Relaxed surfaces of EuB2O4 (P21/c)

Miller indices refer to the conventional cell with roughly a = 5.4 Å, b = 11.3 Å, c = 4.9 Å, beta = 108.6°. A slab's termination, or an adsorbate's site, needn't be the most stable one. Unless it was free, the lattice is the bulk crystal's, which may come from another functional.

A (010) slab (8 B, 4 Eu and 16 O atoms, net moment 28 μB), relaxed in r2SCAN:
28
Lattice="4.8864 0 0 -1.7078 5.0783 0 0 0 26.5658" pbc="T T F"
O 1.918 3.765 7.906
Eu -0.456 4.22 8.606
B 2.046 2.773 8.775
O 3.209 2.001 8.857
O 1.064 2.562 9.754
B 3.424 1.399 10.181
O 4.658 0.584 10.253
O 2.207 0.569 10.512
B 0.975 1.37 10.653
O 3.532 2.507 11.155
O 0.787 1.847 12.032
Eu 1.874 4.138 12.105
B -0.556 2.335 12.323
O -0.542 3.603 13.141
O 3.721 1.476 13.424
B 3.735 2.743 14.243
Eu 1.304 0.94 14.461
O 2.391 3.231 14.533
O -0.354 2.571 15.411
B 2.204 3.708 15.913
O 0.971 4.509 16.054
O -1.48 4.495 16.312
B -0.245 3.679 16.385
O 2.114 2.516 16.811
O -0.03 3.078 17.709
B 1.133 2.305 17.791
Eu 3.635 0.859 17.96
O 1.261 1.313 18.66

A (111) slab (32 B, 16 Eu and 64 O atoms, net moment 112 μB), relaxed in r2SCAN:
112
Lattice="8.3231 0 0 3.8715 11.7377 0 0 0 26.17" pbc="T T F"
O 8.173 4.755 7.69
O 10.945 8.497 7.882
B 10.034 9.469 7.923
O 3.995 2.226 7.998
O 2.087 3.683 8.04
O 8.619 9.216 7.991
O 10.249 10.839 7.972
B 2.736 2.496 8.349
B 8.023 8.016 8.283
B 9 3.811 8.425
O 6.658 7.953 8.35
O 8.33 2.564 8.533
Eu 6.042 3.404 8.476
Eu 4.676 9.551 8.643
O 0.159 0.147 8.685
O 8.772 6.93 8.652
B 8.126 5.603 8.863
Eu 2.765 6.127 8.858
Eu 4.174 0.017 9.046
B 11.014 11.41 9.143
B 0.558 1.413 9.227
O 2.059 1.554 9.177
O 6.787 5.775 9.409
O 6.376 0.858 9.61
B 6.306 7.14 9.569
O 9.013 4.743 9.737
O 4.86 7.21 9.74
O 11.147 10.347 10.122
O 4.324 4.134 10.625
O 6.358 10.215 10.627
O 8.42 1.48 10.692
O 7.019 7.79 10.722
B 6.949 1.526 10.797
O 6.456 2.922 10.837
B 4.46 7.269 11.173
O 2.987 7.146 11.252
Eu 9.494 8.884 11.313
O 4.383 1.834 11.392
Eu 2.06 2.891 11.419
B 5.099 3.076 11.358
B 6.345 8.885 11.369
O 8.437 11.184 11.466
O 4.962 8.549 11.71
Eu 7.409 5.146 11.815
B 7.085 10.771 11.812
B 4.368 4.905 11.92
O 5.079 6.156 11.913
B 5.011 0.703 12.109
O 6.472 0.861 12.06
Eu 4.04 11.047 12.084
O 3.013 5.066 12.447
O 2.488 0.072 12.478
B 2.527 6.45 12.517
O 7.135 9.42 12.55
O 9.39 6.531 12.631
O 5.15 3.852 12.671
O 4.545 0.662 13.539
O 8.785 3.342 13.499
O 10.671 9.512 13.62
B 3.085 0.744 13.653
O 2.599 2.127 13.723
O 3.124 7.122 13.692
O 7.463 6.333 14.11
B 8.924 6.491 14.061
Eu 5.444 7.885 14.086
O 0.533 1.038 14.257
B 1.243 2.289 14.25
Eu 6.526 2.048 14.355
B 10.721 8.16 14.358
O 4.522 10.383 14.46
O 9.369 7.747 14.704
B 8.836 4.118 14.812
Eu 3.551 4.302 14.751
O 9.552 5.36 14.778
B 11.461 10.046 14.801
O 2.625 0.048 14.918
Eu 8.313 10.047 14.857
B 5.023 11.662 14.997
O 7.479 4.272 15.333
B 6.986 5.668 15.373
O 10.788 11.142 15.448
O 1.288 3.06 15.545
O 5.515 5.714 15.478
O 3.125 8.716 15.543
O 6.659 8.584 16.048
O 4.922 2.451 16.432
O 4.623 11.722 16.43
B 7.628 0.054 16.601
O 7.559 6.335 16.56
O 7.148 1.418 16.761
B 5.054 5.781 16.943
O 3.553 5.64 16.993
B 6.793 7.522 17.027
Eu 9.761 7.177 17.124
Eu 2.847 1.066 17.312
B 5.809 1.591 17.307
O 5.163 0.264 17.518
O 5.453 7.046 17.485
Eu 4.807 9.381 17.527
O 5.605 4.63 17.637
B 4.935 3.383 17.745
Eu 7.893 3.79 17.694
B 2.876 4.698 17.821
O 11.149 10.979 17.82
B 9.784 10.915 17.887
O 3.525 3.511 18.13
O 9.94 4.968 18.172
O 7.557 8.092 18.198
B 7.773 9.462 18.247
O 9.187 9.715 18.179
O 6.862 10.434 18.288
O 5.762 2.439 18.48

A (101) slab (32 B, 16 Eu and 64 O atoms, net moment 112 μB), relaxed in r2SCAN:
112
Lattice="8.3231 0 0 0 11.3527 0 0 0 27.9591" pbc="T T F"
O 6.37 0.046 7.939
B 6.143 10.064 8.237
O 0.147 1.21 8.375
O 7.047 9.099 8.422
O 4.732 9.856 8.387
O 2.07 2.606 8.681
Eu 4.12 1.344 8.797
B 7.093 0.877 8.945
B 0.795 2.286 8.926
Eu 0.771 10.264 8.903
B 4.149 8.772 8.985
O 6.365 2.137 9.081
O 2.785 8.722 9.071
O 4.264 5.497 9.206
O 4.904 7.827 9.629
O 6.49 4.486 9.723
O 0.092 3.04 9.92
B 6.921 3.121 9.988
Eu 7.215 7.032 9.991
B 5.133 4.74 10.107
O 7.27 0.093 10.151
B 4.256 6.591 10.151
Eu 2.151 4.474 10.287
B 2.438 8.262 10.461
O 4.426 3.555 10.553
O 0.99 8.376 10.599
O 2.446 0.122 10.703
O 2.925 6.906 10.66
O 4.552 1.264 11.232
O 5.151 5.95 11.182
O 6.485 2.77 11.43
O 3.147 9.175 11.414
B 5.031 2.641 11.534
B 3.196 0.965 11.696
Eu 5.597 10.35 11.681
B 2.462 10.39 11.779
Eu 0.149 1.273 11.888
O 2.482 2.159 12.043
B 0.587 8.769 11.979
O 7.436 8.679 12.057
O 0.482 5.548 12.192
O 1.098 10.127 12.235
O 2.611 4.451 12.745
O 3.251 11.222 12.758
O 4.551 2.98 12.924
O 1.199 7.84 12.944
B 3.084 3.087 13.029
Eu 3.537 6.887 13.113
Eu 6.529 4.556 13.247
B 1.244 4.72 13.179
B 0.489 6.633 13.236
B 6.975 8.289 13.432
O 0.533 3.519 13.524
O 5.511 8.412 13.54
O 6.863 0.132 13.702
O 7.438 6.912 13.655
O 0.689 1.235 14.304
O 1.265 5.808 14.257
O 2.616 2.736 14.419
O 7.595 9.195 14.435
B 1.153 2.613 14.527
B 7.639 0.956 14.723
Eu 1.599 10.232 14.712
Eu 4.591 1.211 14.846
B 6.883 10.396 14.78
B 5.044 8.764 14.93
O 6.929 2.164 15.015
O 3.576 8.656 15.035
O 4.877 5.546 15.201
O 5.516 10.128 15.214
O 7.03 4.451 15.724
O 7.646 11.224 15.767
O 0.692 3.003 15.902
O 5.645 7.835 15.916
B 7.541 3.093 15.98
Eu 7.979 6.949 16.071
B 5.666 4.713 16.18
Eu 2.53 4.673 16.278
B 4.932 6.641 16.264
B 3.097 8.317 16.425
O 4.981 3.498 16.545
O 1.643 8.446 16.529
O 3.576 6.941 16.727
O 2.977 0.274 16.777
O 5.203 1.23 17.299
O 5.682 5.798 17.256
O 7.138 2.699 17.36
O 3.702 9.231 17.406
B 5.689 2.586 17.498
Eu 5.977 10.151 17.672
B 3.871 0.915 17.808
O 0.858 5.769 17.808
B 2.995 10.416 17.852
Eu 0.913 1.356 17.968
O 8.036 8.717 18.039
B 1.207 8.797 17.971
O 1.638 10.162 18.236
O 3.223 2.15 18.33
O 3.864 11.173 18.753
O 5.343 3.046 18.888
O 1.763 7.813 18.878
B 3.979 3.096 18.974
B 1.035 6.553 19.015
B 7.333 7.962 19.033
Eu 7.356 4.588 19.056
Eu 4.008 7.021 19.162
O 6.058 8.282 19.278
O 1.081 3.423 19.537
O 3.396 4.18 19.572
O 7.981 6.886 19.584
B 1.985 4.387 19.722
O 1.757 5.723 20.02

A (120) slab (24 B, 12 Eu and 48 O atoms, net moment 84 μB), relaxed in r2SCAN:
84
Lattice="4.8864 0 0 1.4709 15.2329 0 0 0 26.1587" pbc="T T F"
O 1.177 9.33 7.76
O 4.659 11.39 7.823
O 3.665 9.167 7.929
Eu 4.942 6.994 7.97
O 2.588 5.978 8.15
B 4.853 9.97 8.263
B 3.494 11.962 8.291
B 2.089 4.77 8.494
B 2.411 9.616 8.499
O 3.392 13.31 8.513
O 2.496 11.119 8.749
O 2.811 3.628 8.82
O 0.71 4.691 8.778
Eu 1.999 0.554 9.254
Eu 5.858 12.873 9.389
O 0.39 2.433 9.731
O 4.994 10.081 9.783
O 2.245 8.987 9.871
B 0.478 3.886 9.983
O 4.489 0.204 10.258
B 2.925 3.552 10.284
B 0.914 9.089 10.405
O 5.175 7.66 10.475
B 4.471 1.682 10.624
O 3.112 2.161 10.746
O 4.145 4.328 10.708
Eu 2.736 6.536 10.801
O 1.697 4.134 10.886
O 4.455 12.743 11.522
O 3.023 14.724 11.513
Eu 3.349 10.368 11.613
B 0.196 0.008 11.679
O 2.012 12.551 11.698
O 0.912 9.253 11.914
O 0.171 1.457 12.026
B 5.18 7.873 11.965
B 3.228 13.365 12.057
B 5.662 13.015 12.371
O 3.829 7.977 12.506
O 1.062 6.856 12.632
O 5.779 14.476 12.597
Eu 5.201 4.021 13.007
Eu 2.627 1.063 13.152
O 3.35 13.46 13.526
O 3.52 5.84 13.561
O 5.47 12.339 13.653
B 3.637 7.301 13.788
O 2.77 3.626 14.132
B 1.185 6.951 14.102
O 3.501 11.063 14.245
B 4.119 12.443 14.194
B 2.746 5.076 14.479
O 2.401 7.765 14.461
Eu 1.064 9.948 14.545
O 1.39 5.592 14.646
O 4.845 7.573 14.636
O 1.245 0.949 15.272
O 4.716 2.922 15.412
Eu 1.676 13.78 15.357
O 3.684 0.755 15.451
B 3.357 3.401 15.535
O 4.124 12.656 15.683
B 3.499 11.227 15.753
B 4.903 1.532 15.875
O 3.339 4.88 15.9
B 2.464 1.198 16.176
O 2.168 11.329 16.287
O 2.552 2.65 16.428
O 4.306 10.235 16.375
Eu 3.441 7.443 16.77
Eu 0.943 4.53 16.905
O 5.017 1.455 17.338
O 2.232 0.392 17.38
O 1.917 9.197 17.41
O 1.021 7.006 17.646
B 0.853 0.313 17.665
B 2.001 10.7 17.66
B 0.918 8.354 17.867
B 4.446 10.346 17.895
O 1.825 14.338 18.009
O 5.634 11.149 18.229
Eu 4.357 13.322 18.189
O 4.641 8.927 18.336
O 3.236 10.986 18.399
